Relaxed structures from a DFT study of an interstitial O2 molecule in amorphous In-Ga-Zn oxide (In:Ga:Zn = 1:3:6)

They can include metastable forms and reference structures, such as a clean host or a free molecule. Learned potentials proposed many of the starting structures, and made any amorphous part.

A periodic cell (Ga21In7O84Zn42), relaxed in r2SCAN:
154
Lattice="12.5287 0 0 0 12.5287 0 0 0 12.5287" pbc="T T T"
O 4.697 7.183 0.002
Zn 9.205 4.266 0.051
O 1.651 5.107 0.097
O 10.45 5.953 0.093
Zn 11.649 1.796 0.226
O 4.625 12.032 0.272
Zn 3.651 5.587 0.46
Ga 9.389 12.12 0.557
In 8.248 8.776 0.664
O 6.528 1.911 0.84
O 7.387 5.115 0.804
O 10.485 3.144 0.932
O 3.167 9.349 0.925
O 9.666 10.327 1.117
Ga 6.207 3.695 1.203
O 6.517 9.779 1.159
Zn 4.901 8.6 1.373
O 0.148 9.999 1.45
Zn 1.462 8.438 1.628
Zn 4.915 0.842 1.682
O 0.177 0.932 1.671
Zn 1.819 2.117 1.671
O 0.135 6.658 1.779
Zn 1.098 11.724 1.824
Ga 1.299 5.237 1.988
Zn 10.712 6.75 2.024
O 9.351 0.557 2.092
O 8.764 7.483 2.153
O 3 5.883 2.258
Ga 11.115 10.129 2.408
O 3.298 1.287 2.578
Zn 8.017 5.718 2.586
O 6.39 0.073 2.705
Ga 7.759 1.302 2.733
Ga 10.071 3.39 2.688
O 0.963 3.598 2.651
O 5.28 3.57 2.742
O 8.2 3.144 2.779
Zn 6.993 10.891 2.754
Zn 11.178 0.758 2.965
O 10 5.208 3.055
O 4.946 8.076 3.202
O 10.986 8.529 3.295
Ga 3.512 7.008 3.611
O 2.015 8.138 3.577
O 2.04 11.383 3.565
O 11.378 11.501 3.589
Zn 9.067 8.501 3.87
O 10.993 2.418 3.98
O 7.649 9.756 4.018
Ga 2.769 0.486 4.11
Ga 5.372 4.586 4.177
O 7.053 5.421 4.229
Zn 0.145 8.1 4.356
Zn 5.874 9.104 4.517
O 7.942 1.355 4.628
Zn 2.628 9.761 4.618
In 0.597 3.064 4.663
O 1.159 1.095 4.83
Zn 7.727 3.35 4.766
O 4.292 5.859 4.83
Zn 10.125 5.623 4.936
Zn 0.316 11.692 4.861
O 11.839 6.619 5.305
O 4.033 0.465 5.426
O 1.659 4.761 5.443
O 9.133 7.329 5.416
O 0.764 9.7 5.381
O 4.339 9.956 5.533
O 5.782 3.345 5.645
Zn 7.274 6.694 5.69
O 9.116 4.171 5.829
Ga 8.057 0.225 6.05
Zn 10.331 2.601 5.96
Ga 5.144 1.689 6.203
O 11.88 3.732 6.246
O 6.569 8.437 6.232
Ga 0.203 5.396 6.398
Zn 3.111 5.635 6.374
O 8.857 11.164 6.502
Zn 10.605 7.666 6.628
Zn 4.787 11.5 6.558
O 3.12 7.506 6.728
O 6.344 0.358 6.789
Zn 8.079 9.487 6.835
O 9.437 1.19 6.949
Zn 4.74 8.386 6.941
O 12.423 11.807 6.907
Ga 0.404 9.987 7.156
Zn 5.829 4.339 7.443
O 7.074 5.892 7.441
O 11.352 9.141 7.529
Zn 10.461 12.044 7.466
O 10.629 6.046 7.749
In 8.975 4.806 7.841
O 4.378 1.923 7.891
O 3.925 4.623 7.855
O 0.767 6.297 7.916
Zn 0.835 0.585 8.087
O 1.249 2.568 8.175
O 1.72 9.61 8.336
Ga 3.005 3.03 8.436
Zn 2.187 7.684 8.398
O 7.246 3.417 8.477
O 8.647 8.578 8.5
O 4.685 11.387 8.55
Zn 8.676 1.909 8.663
O 10.038 3.262 8.824
O 5.4 8.38 8.832
Zn 5.508 0.73 9.014
O 11.559 0.741 9.025
Ga 11.888 6.157 9.077
In 7.136 7.259 9.138
Zn 2.681 10.974 9.238
In 11.964 2.868 9.319
O 9.726 11.277 9.32
In 10.456 9.233 9.388
O 2.048 0.166 9.517
O 7.461 0.827 9.661
Zn 4 5.519 9.698
Ga 5.202 9.97 9.673
O 8.529 5.636 9.811
O 2.809 6.906 10.032
Zn 7.996 11.552 10.022
Ga 7.246 4.274 10.115
O 3.135 3.661 10.215
O 5.92 5.587 10.235
O 12.373 4.874 10.323
O 11.203 7.429 10.294
Ga 11.126 12.077 10.335
O 11.849 10.395 10.528
O 6.667 10.369 10.646
O 5.355 1.679 10.793
O 3.646 9.97 10.764
Zn 9.527 6.653 11.099
O 0.201 2.204 11.188
Zn 1.628 0.751 11.277
Zn 1.439 3.706 11.333
O 7.99 3.19 11.382
Ga 7.083 1.526 11.542
O 7.863 7.651 11.515
Zn 3.079 8.083 11.5
Ga 4.103 2.728 11.558
O 10.707 0.211 11.983
In 12.504 6.391 12.011
Zn 0.412 9.951 11.983
Zn 6.37 6.355 12.065
O 1.136 8.132 12.121
O 7.855 12.35 12.094
Zn 6.247 11.203 12.348
O 2.603 2.087 12.39
Ga 3.313 10.863 12.428
O 1.627 11.597 12.352
O 4.835 4.131 12.5
